Relaxed structures: amorphous Si57B43 oxynitride with 20% N

A learned potential made each cell by melting and quenching, and DFT then relaxed it at 0 K.

A cell of the glass, with its volume free (B16N12O48Si21), relaxed in r2SCAN+rVV10:
97
Lattice="10.7847 0 0 0 10.7847 0 0 0 10.7847" pbc="T T T"
B 6.08 8.016 0.172
O 1.974 3.056 0.31
O 8.063 2.077 0.376
O 6.515 4.512 0.612
O 4.804 7.691 0.565
Si 5.213 10.455 0.574
O 5.914 1.12 0.665
Si 0.647 3.882 0.664
O 10.171 2.896 0.867
O 9.744 6.409 1.006
O 1.709 9.416 1.028
B 9.05 2.222 1.307
B 5.731 4.502 1.742
Si 4.235 6.874 1.844
O 2.632 7.032 1.786
O 4.66 5.328 1.891
O 0.966 4.623 2.079
O 4.776 10.106 2.072
Si 1.817 8.372 2.296
Si 9.962 6.616 2.604
N 9.007 1.716 2.672
O 6.06 3.611 2.697
N 0.331 7.874 2.936
B 0.159 4.18 3.095
O 4.924 7.646 3.125
O 2.8 9.031 3.412
Si 4.417 9.193 3.352
B 7.921 1.153 3.529
O 0.266 2.889 3.531
N 9.968 5.119 3.544
N 8.916 7.555 3.605
B 10.029 1.994 3.652
O 7.719 10.598 3.709
B 10.129 8.346 3.939
Si 5.935 3.049 4.2
O 7.193 2.032 4.312
O 4.686 2.032 4.396
B 7.825 7.258 4.507
N 5.194 10.039 4.624
O 2.694 0.347 4.783
O 9.846 1.412 4.9
Si 6.877 9.869 4.93
Si 9.11 5.102 5.041
N 7.589 5.877 4.954
O 7.091 8.278 5.016
Si 4.29 0.633 5.066
N 10.328 9.079 5.117
N 5.599 4.243 5.408
O 8.765 3.668 5.723
B 6.428 5.418 5.788
O 2.903 3.062 6.111
O 10.117 5.868 6.123
Si 9.657 2.391 6.189
B 10.047 9.228 6.348
O 7.349 10.516 6.347
Si 2.53 10.76 6.378
O 0.245 3.156 6.578
Si 4.309 3.792 6.55
O 4.077 0.529 6.712
B 0.36 6.383 6.726
O 2.351 9.236 6.734
O 1.431 0.944 7.027
Si 1.66 2.562 7.036
O 3.726 5.174 7.149
N 6.213 6.097 7.069
O 9.035 1.463 7.361
N 1.293 6.935 7.397
Si 8.375 10.775 7.579
O 5.048 2.962 7.721
N 9.615 9.483 7.65
Si 4.708 6.17 7.935
B 7.403 6.245 7.929
O 8.215 7.327 7.857
Si 2.372 8.098 7.889
O 3.92 7.573 8.052
O 1.886 2.957 8.568
Si 9.284 8.152 8.794
O 7.599 5.307 8.948
B 5.127 2.514 9.005
O 7.524 10.72 8.972
O 1.968 8.861 9.276
O 5.053 5.611 9.439
O 10.249 7.083 9.519
O 6.384 2.482 9.557
O 4.044 2.144 9.753
Si 2.433 2.147 9.851
B 7.539 9.727 9.939
O 1.768 0.669 10.014
O 8.65 8.95 10.04
Si 6.518 5.527 10.143
O 0.301 5.053 10.365
Si 2.322 9.962 10.408
O 3.912 10.246 10.439
B 10.354 6.195 10.563
B 6.786 1.898 10.736
O 6.946 6.999 10.695
N 6.413 9.393 10.758

A cell of the glass, with its volume free (B16N12O48Si21), relaxed in r2SCAN+rVV10:
97
Lattice="10.6119 0 0 0 10.6119 0 0 0 10.6119" pbc="T T T"
O 9.912 3.543 0.009
B 7.481 6.786 0.086
B 8.372 0.123 0.183
N 9.644 0.787 0.222
Si 3.188 6.103 0.197
O 4.345 3.545 0.326
B 0.971 7.539 0.27
N 8.474 5.796 0.372
N 0.247 8.822 0.403
O 4.477 0.87 0.517
O 1.694 0.575 0.571
N 0.307 6.337 0.818
O 6.995 7.782 0.936
O 7.272 0.465 0.952
O 2.273 5.02 0.99
Si 9.714 2.312 1.113
O 4.436 6.345 1.202
B 9.504 6.423 1.184
Si 4.49 2.261 1.352
B 7.135 1.657 1.632
B 1.135 5.417 1.585
N 8.244 2.527 1.946
Si 1.752 1.322 2.013
O 0.442 2.283 2.055
N 5.963 2.305 2.137
Si 10.323 8.584 2.053
O 3.099 2.194 2.206
O 9.273 7.331 2.181
O 6.175 4.873 2.611
Si 4.837 5.748 2.674
O 9.524 9.835 2.685
Si 7.107 3.525 2.928
O 0.934 5.059 2.903
O 1.117 8.422 2.913
O 1.698 0.124 3.12
B 2.065 9.41 3.091
O 3.371 9.054 3.229
O 8.511 4.583 3.417
O 3.616 4.885 3.355
O 5.084 7.025 3.635
Si 2.122 4.872 4.018
B 9.653 10.057 4.026
Si 4.423 8.36 4.228
O 9.695 0.754 4.383
B 9.133 4.802 4.507
O 5.665 9.35 4.529
N 6.805 3.001 4.591
O 1.903 3.528 4.923
O 9.668 9.026 4.926
O 2.028 6.119 5.029
O 7.306 0.48 5.609
O 3.666 8.029 5.63
B 9.967 1.12 5.667
N 9.719 4.989 5.66
Si 7.648 2.062 5.774
Si 5.618 3.327 5.782
O 4.148 2.681 5.861
O 5.372 5.003 5.949
B 10.247 8.307 5.948
Si 6.294 9.891 5.903
Si 2.3 7.283 6.095
O 0.994 8.232 6.065
O 9.22 2.148 6.17
Si 2.651 3.183 6.331
O 0.217 0.389 6.39
B 6.357 5.684 6.393
O 7.119 8.74 6.679
N 7.427 6.282 6.833
N 9.361 7.56 6.829
B 7.929 7.686 6.78
O 2.707 10.347 6.827
O 5.121 10.35 6.885
N 6.706 2.782 6.995
Si 9.193 5.816 6.976
O 2.838 4.488 7.224
O 1.873 2.126 7.273
Si 1.426 0.562 7.429
B 3.907 10.567 7.433
O 2.586 6.769 7.622
B 3.019 5.54 8.062
O 9.454 5.145 8.438
Si 6.459 2.793 8.648
O 3.855 0.476 8.695
O 5.007 3.508 8.675
O 0.877 10.594 8.834
O 6.336 1.299 9.252
N 3.622 5.328 9.363
O 7.151 7.22 9.386
O 7.533 3.673 9.48
Si 5.083 0.377 9.749
B 4.307 4.082 9.686
Si 8.874 4.531 9.849
O 5.516 9.426 9.804
O 8.174 9.64 9.975
Si 6.877 8.675 10.154
Si 0.458 10.464 10.405
O 2.302 7.454 10.539

A cell of the glass, with its volume free (B16N12O48Si21), relaxed in r2SCAN+rVV10:
97
Lattice="10.834 0 0 0 10.834 0 0 0 10.834" pbc="T T T"
O 3.48 8.473 0.008
O 4.585 1.586 0.09
O 9.276 2.251 0.125
O 7.893 7.824 0.238
Si 9.519 7.87 0.387
N 4.627 4.872 0.602
O 7.035 2.44 0.798
B 8.301 2.971 0.766
N 1.037 2.4 0.859
O 9.937 6.442 1.005
O 5.681 7.684 1.02
B 6.894 8.28 1.042
N 10.205 9.247 1.142
Si 1.324 0.728 1.162
B 3.985 1.434 1.306
O 8.51 4.186 1.361
Si 4.133 8.006 1.426
O 2.898 0.629 1.457
B 1.265 3.612 1.683
Si 9.672 5.158 1.94
O 7.121 9.337 1.905
O 2.49 4.095 1.981
Si 3.768 5.095 1.994
O 0.195 4.327 2.14
O 3.406 6.7 2.051
B 10.264 10.034 2.328
O 0.416 0.173 2.412
O 4.513 2.058 2.397
O 4.029 9.254 2.457
B 7.868 9.354 3.032
N 9.234 9.785 3.298
O 4.533 4.737 3.386
O 9.204 5.741 3.38
B 4.557 9.623 3.661
Si 4.245 1.663 3.944
O 4.575 0.088 4.096
O 2.705 1.996 4.433
N 7.491 8.969 4.383
O 5.075 8.653 4.473
B 8.818 9.527 4.658
Si 5.18 4.349 4.799
N 5.322 2.61 4.929
Si 9.751 5.645 4.89
O 6.601 5.086 5.016
B 6.317 8.424 4.988
O 0.253 6.556 5.065
O 10.116 4.074 5.159
O 7.493 0.969 5.726
O 2.097 4.253 5.745
Si 2.124 2.619 5.835
O 1.557 8.8 5.756
O 9.334 9.902 5.851
O 4.296 5.011 6.017
O 8.674 6.216 5.953
O 6.376 7.565 6.055
Si 6.247 1.909 6.204
B 2.961 5.227 6.188
Si 7.071 6.124 6.185
Si 1.041 7.322 6.237
B 10.633 3.596 6.325
N 0.527 2.315 6.37
O 3.264 10.646 6.568
Si 8.397 0.052 6.735
N 2.448 6.447 6.783
B 3.877 0.95 6.976
O 3.184 2.138 6.989
Si 2.039 9.708 7.025
O 6.948 3.084 7.064
N 5.287 0.914 7.246
O 10.484 4.367 7.451
O 0.093 7.709 7.49
O 9.35 0.988 7.622
O 0.895 10.69 7.589
Si 0.114 1.255 7.665
O 6.717 5.581 7.674
O 7.375 10.055 7.686
B 3.114 7.249 7.777
N 2.667 8.607 8.155
Si 6.94 4.111 8.298
Si 6.062 10.712 8.382
O 4.176 6.964 8.647
B 10.407 7.566 8.726
Si 9.828 4.826 8.845
O 8.391 4.106 9.009
O 9.664 6.41 8.968
O 0.363 1.928 9.104
O 5.126 9.578 9.053
Si 3.939 8.497 9.292
O 6.646 0.876 9.53
N 5.822 3.574 9.491
N 10.453 8.438 9.854
O 10.738 4.282 10.076
Si 6.045 2.077 10.415
Si 10.761 2.692 10.443
B 5.175 4.385 10.411
B 0.096 9.524 10.745
O 0.954 10.596 10.686

A cell of the glass, with its volume free (B16N12O50Si22), relaxed in r2SCAN+rVV10:
100
Lattice="10.9064 0 0 0 10.9064 0 0 0 10.9064" pbc="T T T"
O 6.634 0.8 0.024
Si 10.419 7.017 0.148
B 1.813 8.4 0.056
B 0.715 4.631 0.232
Si 6.677 2.367 0.446
O 8.236 2.769 0.522
N 0.51 8.148 0.828
N 2.392 9.529 0.842
N 5.443 9.405 0.866
Si 9.759 2.812 1.057
N 1.679 4.742 1.126
O 9.657 6.089 1.234
Si 6.968 6.37 1.225
O 7.577 7.868 1.203
O 10.255 1.323 1.444
Si 3.903 9.792 1.504
O 4.003 4.446 1.754
O 5.935 2.652 1.87
B 2.708 4.988 1.96
Si 1.113 9.202 1.99
O 3.94 0.399 2.117
Si 6.362 8.608 2.074
N 7.545 5.243 2.34
O 9.798 3.684 2.431
B 10.251 0.522 2.55
Si 9.245 5.181 2.518
O 5.796 6.925 2.463
O 0.136 10.328 2.582
Si 4.793 3.438 2.727
O 4.066 8.769 2.792
O 2.579 5.801 3.145
N 6.995 9.439 3.349
B 3.975 0.879 3.387
O 1.767 8.577 3.371
O 9.465 0.794 3.645
N 3.836 2.303 3.589
Si 6.453 5.749 3.567
B 3.085 8.455 3.701
N 5.439 4.474 4.029
O 9.657 5.748 3.97
B 2.076 5.392 4.335
O 4.13 0.034 4.468
B 6.546 9.513 4.549
O 1.866 4.042 4.558
O 7.252 6.547 4.72
Si 2.938 2.894 4.926
N 3.573 8.299 5.059
Si 9.342 0.509 5.23
Si 8.796 6.262 5.242
O 1.829 6.268 5.37
B 5.176 4.232 5.454
O 2.143 1.666 5.593
Si 4.286 9.767 5.57
O 7.827 0.892 5.695
O 9.489 7.593 5.741
O 5.952 9.559 5.704
O 9.564 9.893 5.705
O 4.067 3.572 5.908
O 10.422 1.431 6.014
Si 2.702 7.345 6.197
O 6.053 4.704 6.369
O 8.672 5.145 6.402
B 9.279 8.762 6.404
Si 0.987 1.345 6.678
O 1.799 8.456 6.992
B 2.173 9.767 7.137
N 3.604 10.201 7.06
Si 7.326 1.339 7.179
Si 7.425 4.463 7.172
O 3.741 6.556 7.18
O 1.186 10.703 7.198
O 5.75 1.007 7.336
O 7.661 2.892 7.313
O 8.747 8.721 7.657
N 1.168 2.329 8.035
Si 4.456 0.374 8.102
O 8.174 0.581 8.328
B 3.543 5.763 8.286
O 3.53 1.584 8.642
O 7.229 5.075 8.646
O 2.267 5.5 8.74
B 2.263 1.926 8.936
O 4.586 5.157 8.923
B 9.321 0.533 9.086
O 10.043 1.651 9.349
B 0.45 1.976 9.261
Si 8.77 8.936 9.257
O 4.956 10.436 9.375
Si 5.966 4.819 9.636
B 1.746 6.428 9.611
O 9.714 10.233 9.588
O 7.29 9.294 9.8
N 2.28 7.652 9.911
O 9.378 7.614 9.965
O 1.548 1.774 10.13
O 5.987 3.3 10.207
O 0.469 5.881 10.228
Si 6.139 10.226 10.443
O 6.243 5.883 10.83
O 10.649 3.661 10.894

A cell of the glass, with its volume free (B17N13O50Si22), relaxed in r2SCAN+rVV10:
102
Lattice="11.0655 0 0 0 11.0655 0 0 0 11.0655" pbc="T T T"
O 0.707 8.5 0.003
Si 8.481 7.12 0.25
O 4.085 2.445 0.415
O 3.793 10.94 0.374
Si 6.072 5.546 0.501
Si 7.548 2.721 0.621
O 6.64 4.055 0.726
O 9.551 5.971 0.668
B 1.508 7.694 0.758
Si 10.549 2.824 1.122
O 2.732 8.178 1.108
Si 7.204 10.734 1.099
O 1.073 6.5 1.193
O 8.984 3.117 1.263
Si 3.679 1.169 1.361
N 6.99 1.352 1.496
O 8.77 10.481 1.544
O 0.215 4.166 1.609
Si 10.822 5.711 1.663
O 8.087 7.852 1.658
O 2.162 1.525 1.789
N 5.859 6.541 1.846
O 10.903 1.529 2.043
B 1.026 0.851 2.116
N 6.21 9.678 2.081
Si 6.632 8.012 2.392
B 3.211 8.186 2.386
O 1.111 10.61 2.497
O 4.518 0.729 2.707
B 7.423 1.607 2.91
O 3.609 9.364 2.907
B 9.024 10.845 2.856
O 3.396 7.016 3.098
B 0.192 9.813 3.122
Si 4.935 10.259 3.104
O 10.454 6.159 3.168
Si 4.913 6.416 3.244
O 0.554 8.517 3.373
O 8.169 0.617 3.536
O 10.065 10.313 3.532
N 7.206 2.824 3.567
O 4.683 4.889 3.735
N 5.917 7.667 3.979
Si 10.827 7.341 4.219
B 7.329 3.803 4.359
O 5.351 9.96 4.678
N 9.456 7.925 4.979
B 5.468 8.612 5
Si 3.973 4.495 5.148
O 7.379 4.837 5.177
O 2.457 5.071 5.202
O 0.825 6.793 5.329
O 4.025 2.907 5.357
B 2.011 6.273 5.699
O 5.065 8.155 6.247
N 4.921 5.342 6.311
B 9.336 7.905 6.256
B 3.865 2.016 6.389
Si 6.545 4.918 6.621
O 2.771 6.934 6.653
O 2.597 1.75 6.838
Si 4.37 6.855 6.944
O 4.969 1.45 6.964
O 6.73 3.419 7.163
N 7.24 6.103 7.648
N 9.188 7.609 7.583
B 8.668 6.213 7.667
Si 6.087 2.141 7.904
O 9.54 5.167 7.86
B 2.173 1.466 8.112
O 7.294 1.109 8.225
O 0.826 1.456 8.321
O 0.678 4.484 8.601
B 10.724 5.401 8.553
N 4.778 6.688 8.635
O 0.013 9.203 8.72
O 6.689 8.622 8.942
Si 6.459 7.011 8.957
Si 10.09 7.969 8.987
O 9.479 0.913 9.097
B 1.891 4.821 9.139
N 3.1 1.246 9.234
B 8.227 1.434 9.183
N 3.128 4.05 9.226
O 10.861 6.563 9.231
O 5.041 10.276 9.239
O 5.391 2.706 9.256
O 2.245 6.131 9.533
O 2.506 9.691 9.454
Si 10.963 1.255 9.639
Si 3.814 5.643 9.597
B 6.246 9.746 9.603
Si 3.63 10.798 9.828
Si 3.88 2.644 9.856
Si 0.978 9.633 9.961
O 7.88 2.324 10.155
O 9.126 8.175 10.267
O 0.481 0.005 10.503
N 7.079 6.461 10.495
O 10.969 2.522 10.641
O 7.002 10.336 10.598
O 4.573 5.42 10.976
